Relaxed structures from a DFT study of these cases:
- interstitial P in TiSi2 (Fddd)
- off-center P on Ti's site in TiSi2 (Fddd)
- P on Si's site in TiSi2 (Fddd)

They can include metastable forms and reference structures, such as a clean host or a free molecule. Learned potentials proposed many of the starting structures, and made any amorphous part.

A periodic cell (PSi128Ti63), relaxed in r2SCAN:
192
Lattice="9.5576 8.2293 8.5228 -9.5576 -8.2293 8.5228 9.5576 -8.2293 -8.5228" pbc="T T T"
Si 8.359 -8.942 -6.393
Ti 8.36 -6.194 -6.392
Si 4.779 -11.008 -4.26
Si 7.164 -9.563 -4.259
Ti 4.774 -8.229 -4.253
Si 7.166 -6.894 -4.26
Si 4.784 -5.451 -4.262
Si 9.56 -5.456 -4.271
Ti 11.956 -4.163 -4.222
Si 3.574 -13.061 -2.128
Ti 3.568 -10.296 -2.13
Si 5.97 -8.949 -2.13
Si 3.569 -7.518 -2.112
Si 8.363 -7.509 -2.13
Ti 5.97 -6.178 -2.127
Ti 10.755 -6.168 -2.134
Si 3.585 -4.84 -2.134
Si 8.373 -4.832 -2.133
Si 13.15 -4.847 -2.109
Si 5.983 -3.394 -2.132
Si 10.751 -3.384 -2.105
Ti 3.59 -2.059 -2.134
Ti 8.379 -2.067 -2.132
Ti 13.145 -2.063 -2.121
Si -0.001 -15.133 -0.001
Si 2.387 -13.686 0.01
Ti 4.756 -12.328 0.011
Si 2.315 -11.039 0.007
Si 0.034 -9.71 0.042
Si 4.765 -9.587 -0.02
Ti 7.162 -8.225 0
Si 4.776 -6.88 0.01
Si 9.557 -6.896 -0.001
Si 11.946 -5.456 0.006
Si 2.382 -5.423 -0.006
Si 7.17 -5.444 -0.004
Ti 4.775 -4.109 -0.003
Ti 9.554 -4.12 0.01
Si 2.389 -2.763 0.001
Si 7.168 -2.779 -0.001
Si 11.948 -2.783 0.008
Si 4.783 -1.334 -0.003
Si 9.563 -1.339 -0.003
Si 14.336 -1.336 0.005
Ti 2.391 -0.004 -0.001
Ti 11.944 -0.004 0.002
Ti 16.722 0.001 0
Ti 2.347 -8.209 0.059
Si 1.195 -13.063 2.131
Si -1.185 -11.7 2.1
Ti 5.943 -10.292 2.13
P 1.195 -9.399 2.131
Si 8.358 -8.948 2.128
Si 3.714 -8.838 2.095
Si 5.985 -7.486 2.142
Si 1.195 -7.125 2.131
Ti 8.361 -6.172 2.129
Ti -1.196 -6.128 2.125
Ti 3.585 -6.128 2.136
Si 5.974 -4.832 2.126
Si 10.752 -4.835 2.131
Si 1.195 -4.672 2.131
Si -1.203 -3.368 2.129
Si 3.593 -3.368 2.133
Si 8.362 -3.391 2.13
Si 13.143 -3.391 2.131
Ti 5.976 -2.054 2.129
Ti 10.752 -2.057 2.131
Ti 15.529 -2.054 2.133
Ti 1.195 -2.018 2.131
Si 3.588 -0.713 2.132
Si 8.364 -0.723 2.126
Si 13.141 -0.723 2.135
Si 1.195 0.747 2.131
Si 5.979 0.721 2.125
Si 10.752 0.72 2.131
Si 15.526 0.721 2.136
Ti 3.587 2.036 2.13
Ti 8.364 2.055 2.129
Ti 13.141 2.055 2.133
Si 3.574 -11.7 2.162
Si -1.324 -8.838 2.166
Si 2.355 -9.71 4.219
Ti 0.043 -8.209 4.203
Ti -2.366 -12.328 4.25
Si 0.074 -11.039 4.254
Si 4.783 -11.028 4.277
Si -2.376 -9.587 4.281
Si 7.171 -9.574 4.256
Ti 4.766 -8.252 4.266
Ti -4.772 -8.225 4.261
Si -2.387 -6.88 4.251
Si 2.422 -6.877 4.284
Si 7.169 -6.896 4.266
Si 9.559 -5.456 4.255
Si -4.781 -5.444 4.266
Si 0.008 -5.423 4.267
Si 4.784 -5.439 4.27
Ti -2.386 -4.109 4.265
Ti 2.397 -4.095 4.271
Ti 7.167 -4.116 4.255
Ti 11.951 -4.12 4.251
Si 0.001 -2.763 4.26
Si 4.783 -2.771 4.263
Si 9.557 -2.783 4.253
Si 2.394 -1.334 4.267
Si 7.169 -1.336 4.257
Si 11.942 -1.339 4.264
Ti -0.002 -0.004 4.263
Ti 4.782 0.001 4.261
Ti 9.56 -0.004 4.26
Si 2.39 1.325 4.262
Si 7.172 1.333 4.258
Si 11.946 1.333 4.265
Si 4.781 2.767 4.261
Si 9.563 2.774 4.262
Ti 7.173 4.103 4.264
Si 1.204 -8.977 6.373
Si 5.975 -8.962 6.395
Si -3.581 -8.949 6.392
Si -5.973 -7.509 6.391
Si -1.179 -7.518 6.373
Si 3.586 -7.525 6.399
Si 8.363 -7.522 6.391
Ti -3.581 -6.178 6.388
Ti 1.194 -6.179 6.387
Ti 5.968 -6.18 6.394
Ti 10.749 -6.168 6.395
Si -1.196 -4.84 6.396
Si 3.579 -4.843 6.396
Si 8.354 -4.847 6.371
Si -3.594 -3.394 6.393
Si 1.191 -3.393 6.397
Si 5.969 -3.403 6.389
Si 10.754 -3.384 6.366
Ti -1.2 -2.059 6.395
Ti 3.583 -2.062 6.395
Ti 8.36 -2.063 6.382
Si 1.192 -0.722 6.396
Si 5.972 -0.733 6.39
Si 10.743 -0.747 6.411
Si 3.584 0.707 6.393
Si 8.361 0.705 6.386
Ti 5.979 2.05 6.39
Ti 10.753 2.05 6.397
Si 8.368 3.386 6.388
Si 5.978 4.826 6.396
Si 10.756 4.836 6.387
Ti 8.364 6.167 6.389
Ti -2.384 -8.229 8.514
Si -4.776 -6.894 8.521
Si 0.001 -6.896 8.519
Si 4.775 -6.897 8.526
Si -2.395 -5.451 8.523
Si 2.384 -5.456 8.522
Si 7.166 -5.462 8.524
Ti 9.549 -4.163 8.483
Ti -0.006 -4.114 8.526
Ti 4.774 -4.126 8.52
Si -2.389 -2.783 8.532
Si 2.389 -2.781 8.526
Si 7.164 -2.799 8.507
Si -0.005 -1.337 8.526
Si 4.776 -1.345 8.528
Ti 2.392 -0.006 8.526
Ti 7.181 -0.023 8.518
Si 4.778 1.334 8.519
Si 9.525 1.352 8.501
Si 7.163 2.79 8.514
Ti 4.78 4.114 8.529
Ti 9.55 4.135 8.513
Si 7.164 5.458 8.521
Si 9.553 6.895 8.517
Si 5.984 -4.836 10.649
Si 5.962 0.743 10.642
Si -3.595 -4.836 10.658
Si 1.195 -4.836 10.654
Si -1.199 -3.404 10.657
Si 3.588 -3.404 10.65
Ti 1.195 -2.06 10.654
Ti 6.004 -2.062 10.654
Si 3.589 -0.718 10.656
Si 1.195 0.718 10.654
Ti 3.586 2.057 10.655
Si 5.973 3.398 10.658
Ti 2.396 -4.114 12.781
Si 0 -2.781 12.781
Si 4.779 -2.783 12.775
Si 2.395 -1.337 12.781
Ti -0.003 -0.006 12.781
Si 2.39 1.333 12.786
Si 1.198 -0.722 14.911

A periodic cell (PSi127Ti64), relaxed in r2SCAN:
192
Lattice="9.5576 8.2293 8.5228 -9.5576 -8.2293 8.5228 9.5576 -8.2293 -8.5228" pbc="T T T"
Si 8.309 -8.989 -6.396
Ti 8.394 -6.19 -6.391
Si 4.778 -11.009 -4.26
Si 7.16 -9.569 -4.255
Ti 4.781 -8.228 -4.262
Si 7.172 -6.888 -4.27
Si 4.779 -5.451 -4.26
Ti 11.946 -4.118 -4.263
Si 9.549 -5.414 -4.249
Si 3.589 -13.066 -2.135
Ti 3.585 -10.286 -2.131
Si 5.972 -8.948 -2.131
Si 3.584 -7.508 -2.132
Si 8.37 -7.512 -2.147
Ti 5.977 -6.174 -2.134
Ti 10.752 -6.172 -2.135
Si 3.584 -4.836 -2.13
Si 8.358 -4.837 -2.127
Si 13.141 -4.837 -2.134
Si 5.971 -3.395 -2.13
Si 10.753 -3.393 -2.13
Ti 3.581 -2.06 -2.127
Ti 8.362 -2.057 -2.131
Ti 13.141 -2.058 -2.13
Si 2.398 -13.643 -0.012
Ti 0.001 -12.348 0.002
Ti 4.779 -12.339 -0.002
Si 2.389 -11.004 0.001
Si 4.78 -9.564 -0.001
Ti 2.389 -8.227 0
Ti 7.172 -8.228 -0.007
Si -0.001 -6.892 0
Si 4.779 -6.89 -0.002
Si 9.558 -6.894 -0.004
Si 7.166 -5.451 0
Si 11.947 -5.452 -0.001
Si 2.388 -5.448 0
Ti 4.776 -4.113 0.002
Ti 9.558 -4.115 0
Si 2.383 -2.774 0.007
Si 7.169 -2.779 -0.001
Si 11.947 -2.779 0
Si 4.787 -1.339 -0.007
Si 9.557 -1.337 0
Si 14.336 -1.336 0
Ti 7.166 0.002 0.001
Ti 11.947 0 0
Ti 2.369 0.013 0.052
Si 1.195 -13.042 2.131
Si -1.197 -11.621 2.129
Si 3.586 -11.621 2.132
Ti 1.195 -10.278 2.131
Ti 5.973 -10.287 2.129
Si 8.362 -8.951 2.128
Si -1.195 -8.949 2.131
Si 3.585 -8.949 2.13
Si 1.195 -7.505 2.131
Si 5.974 -7.51 2.126
Ti -1.195 -6.17 2.131
Ti 3.584 -6.17 2.131
Ti 8.364 -6.172 2.129
Si 1.195 -4.825 2.131
Si 5.974 -4.836 2.131
Si 10.752 -4.837 2.131
Si -1.192 -3.398 2.127
Si 3.581 -3.398 2.134
Si 8.363 -3.394 2.131
Si 13.142 -3.394 2.131
Ti 5.976 -2.061 2.13
Ti 10.752 -2.058 2.131
Ti 15.528 -2.061 2.132
Ti 1.195 -2.005 2.131
Si 3.638 -0.76 2.134
Si 8.364 -0.721 2.13
Si 13.141 -0.721 2.131
Si 5.977 0.722 2.135
Si 10.752 0.721 2.131
Si 15.528 0.722 2.127
P 1.195 0.757 2.131
Ti 3.553 2.039 2.129
Ti 8.362 2.057 2.13
Ti 13.143 2.057 2.131
Ti 0.021 0.013 4.209
Ti -2.39 -12.339 4.263
Si -4.779 -11.005 4.264
Si 0 -11.004 4.26
Si 4.778 -11.007 4.261
Si -2.39 -9.564 4.262
Si 2.391 -9.565 4.262
Si 7.167 -9.566 4.258
Ti -4.782 -8.228 4.268
Ti 0 -8.227 4.262
Ti 4.78 -8.229 4.26
Si -2.39 -6.89 4.263
Si 2.39 -6.892 4.262
Si 7.166 -6.892 4.258
Si -4.776 -5.451 4.261
Si 4.779 -5.453 4.263
Si 9.557 -5.452 4.263
Si 0.002 -5.448 4.262
Ti -2.387 -4.113 4.26
Ti 2.391 -4.118 4.264
Ti 7.169 -4.116 4.263
Ti 11.946 -4.115 4.262
Si 0.007 -2.774 4.254
Si 4.782 -2.78 4.265
Si 9.558 -2.779 4.261
Si 2.406 -1.345 4.273
Si 7.169 -1.336 4.261
Si 11.947 -1.337 4.261
Ti 4.779 0.004 4.266
Ti 9.557 0 4.261
Si 2.413 1.334 4.283
Si 7.17 1.336 4.262
Si 11.947 1.337 4.261
Si 4.781 2.783 4.251
Si 9.558 2.778 4.26
Ti 11.947 4.115 4.263
Si 5.972 -8.952 6.39
Si -3.583 -8.948 6.393
Si 1.194 -8.95 6.393
Si -5.981 -7.512 6.409
Si -1.195 -7.508 6.394
Si 3.584 -7.51 6.391
Si 8.355 -7.514 6.379
Ti -3.587 -6.174 6.395
Ti 1.195 -6.171 6.392
Ti 5.975 -6.173 6.394
Ti 10.752 -6.172 6.396
Si -1.195 -4.836 6.391
Si 3.586 -4.836 6.395
Si 8.363 -4.837 6.396
Si -3.582 -3.395 6.392
Si 1.195 -3.393 6.392
Si 5.975 -3.395 6.395
Si 10.752 -3.393 6.391
Ti -1.192 -2.06 6.388
Ti 3.586 -2.058 6.396
Ti 8.364 -2.058 6.392
Si 1.191 -0.723 6.382
Si 5.975 -0.723 6.394
Si 10.753 -0.72 6.392
Si 3.592 0.715 6.405
Si 8.363 0.72 6.393
Ti 5.972 2.056 6.39
Ti 10.752 2.058 6.392
Si 8.361 3.393 6.389
Si 5.972 4.834 6.389
Si 10.752 4.836 6.393
Ti 7.168 -8.225 8.518
Si -4.782 -6.888 8.531
Si 0 -6.892 8.523
Si 4.777 -6.893 8.522
Si 9.534 -6.896 8.501
Si -2.389 -5.451 8.522
Si 2.389 -5.451 8.524
Si 7.166 -5.446 8.533
Ti 0 -4.114 8.522
Ti 4.781 -4.116 8.526
Si -2.389 -2.776 8.52
Si 2.39 -2.78 8.524
Si 7.169 -2.778 8.523
Si 0 -1.336 8.519
Si 4.78 -1.337 8.527
Si 9.556 -1.336 8.522
Ti 2.387 -0.002 8.523
Ti 7.167 0.001 8.524
Si 4.781 1.338 8.526
Si 7.168 2.776 8.521
Ti 4.778 4.113 8.521
Ti 9.556 4.112 8.52
Si 7.165 5.449 8.519
Si 9.541 6.885 8.512
Si -3.584 -4.833 10.649
Si 1.195 -4.835 10.654
Si 5.974 -4.833 10.658
Si -1.195 -3.394 10.652
Si 3.585 -3.394 10.655
Ti 1.195 -2.057 10.654
Ti 5.974 -2.058 10.655
Si 3.585 -0.722 10.656
Si 1.195 0.723 10.654
Si 5.973 0.719 10.658
Ti 3.583 2.057 10.655
Si 5.973 3.393 10.653
Ti -2.392 -4.116 12.781
Si 0 -2.78 12.783
Si 2.389 -1.336 12.788
Ti 0.002 -0.002 12.784
Si 2.389 1.335 12.788
Ti -1.197 -2.058 14.911
Si 1.199 -0.723 14.925
